Relaxed crystal structures

KPrO2 (R-3m), relaxed in r2SCAN+rVV10:
{"group": "R-3m", "cell": {"a": 3.648, "c": 18.608}, "sites": [["K", "3a", 0, 0, 0], ["Pr", "3b", 0, 0, 0.5], ["O", "6c", 0, 0, 0.2319]]}

KTlO2 (R-3m), relaxed in PBEsol:
{"group": "R-3m", "cell": {"a": 3.446, "c": 18.176}, "sites": [["K", "3a", 0, 0, 0], ["Tl", "3b", 0, 0, 0.5], ["O", "6c", 0, 0, 0.2325]]}

KRuO2 (C2/m), relaxed in r2SCAN+rVV10:
{"group": "C2/m", "cell": {"a": 5.698, "b": 3.056, "c": 5.972, "beta": 106.55}, "sites": [["K", "2a", 0, 0, 0], ["Ru", "2d", 0, 0.5, 0.5], ["O", "4i", 0.2261, 0, 0.673]]}

KRhO2 (R-3m), relaxed in r2SCAN+rVV10:
{"group": "R-3m", "cell": {"a": 3.185, "c": 16.953}, "sites": [["K", "3a", 0, 0, 0], ["Rh", "3b", 0, 0, 0.5], ["O", "6c", 0, 0, 0.2237]]}

KPt2Be (R-3m), relaxed in r2SCAN+rVV10:
{"group": "R-3m", "cell": {"a": 4.285, "c": 17.493}, "sites": [["K", "3a", 0, 0, 0], ["Be", "3b", 0, 0, 0.5], ["Pt", "6c", 0, 0, 0.1766]]}

KPt2Zn (R-3m), relaxed in r2SCAN+rVV10:
{"group": "R-3m", "cell": {"a": 4.452, "c": 17.383}, "sites": [["K", "3a", 0, 0, 0], ["Zn", "3b", 0, 0, 0.5], ["Pt", "6c", 0, 0, 0.1759]]}

KPt2Pb (R-3m), relaxed in r2SCAN+rVV10:
{"group": "R-3m", "cell": {"a": 4.69, "c": 17.267}, "sites": [["K", "3a", 0, 0, 0], ["Pb", "3b", 0, 0, 0.5], ["Pt", "6c", 0, 0, 0.1849]]}

KPtPb2 (R-3m), relaxed in r2SCAN+rVV10:
{"group": "R-3m", "cell": {"a": 4.515, "c": 20.425}, "sites": [["K", "3a", 0, 0, 0], ["Pt", "3b", 0, 0, 0.5], ["Pb", "6c", 0, 0, 0.2185]]}

KPtTl2 (R-3m), relaxed in r2SCAN+rVV10:
{"group": "R-3m", "cell": {"a": 4.296, "c": 22.298}, "sites": [["K", "3a", 0, 0, 0], ["Pt", "3b", 0, 0, 0.5], ["Tl", "6c", 0, 0, 0.2246]]}

BaPtTl2 (R-3m), relaxed in r2SCAN+rVV10:
{"group": "R-3m", "cell": {"a": 4.667, "c": 18.399}, "sites": [["Ba", "3a", 0, 0, 0], ["Pt", "3b", 0, 0, 0.5], ["Tl", "6c", 0, 0, 0.2166]]}

KPtGe2 (R-3m), relaxed in r2SCAN+rVV10:
{"group": "R-3m", "cell": {"a": 4.16, "c": 18.852}, "sites": [["K", "3a", 0, 0, 0], ["Pt", "3b", 0, 0, 0.5], ["Ge", "6c", 0, 0, 0.2112]]}

KPdGe2 (R-3m), relaxed in r2SCAN+rVV10:
{"group": "R-3m", "cell": {"a": 4.205, "c": 18.539}, "sites": [["K", "3a", 0, 0, 0], ["Pd", "3b", 0, 0, 0.5], ["Ge", "6c", 0, 0, 0.2078]]}

KOsGe2 (R-3m), relaxed in r2SCAN+rVV10:
{"group": "R-3m", "cell": {"a": 4.146, "c": 18.458}, "sites": [["K", "3a", 0, 0, 0], ["Os", "3b", 0, 0, 0.5], ["Ge", "6c", 0, 0, 0.2057]]}

KPbO2 (R-3m), relaxed in r2SCAN+rVV10:
{"group": "R-3m", "cell": {"a": 3.576, "c": 18.208}, "sites": [["K", "3a", 0, 0, 0], ["Pb", "3b", 0, 0, 0.5], ["O", "6c", 0, 0, 0.2333]]}

KPtSi2 (R-3m), relaxed in r2SCAN+rVV10:
{"group": "R-3m", "cell": {"a": 4.073, "c": 18.657}, "sites": [["K", "3a", 0, 0, 0], ["Pt", "3b", 0, 0, 0.5], ["Si", "6c", 0, 0, 0.2047]]}

KPtGa2 (R-3m), relaxed in r2SCAN+rVV10:
{"group": "R-3m", "cell": {"a": 4.288, "c": 18.044}, "sites": [["K", "3a", 0, 0, 0], ["Pt", "3b", 0, 0, 0.5], ["Ga", "6c", 0, 0, 0.1964]]}

KPtBe2 (R-3m), relaxed in r2SCAN+rVV10:
{"group": "R-3m", "cell": {"a": 3.946, "c": 17.391}, "sites": [["K", "3a", 0, 0, 0], ["Pt", "3b", 0, 0, 0.5], ["Be", "6c", 0, 0, 0.1743]]}

KPtGa2 (R-3m), relaxed in r2SCAN:
{"group": "R-3m", "cell": {"a": 4.302, "c": 18.29}, "sites": [["K", "3a", 0, 0, 0], ["Pt", "3b", 0, 0, 0.5], ["Ga", "6c", 0, 0, 0.1955]]}
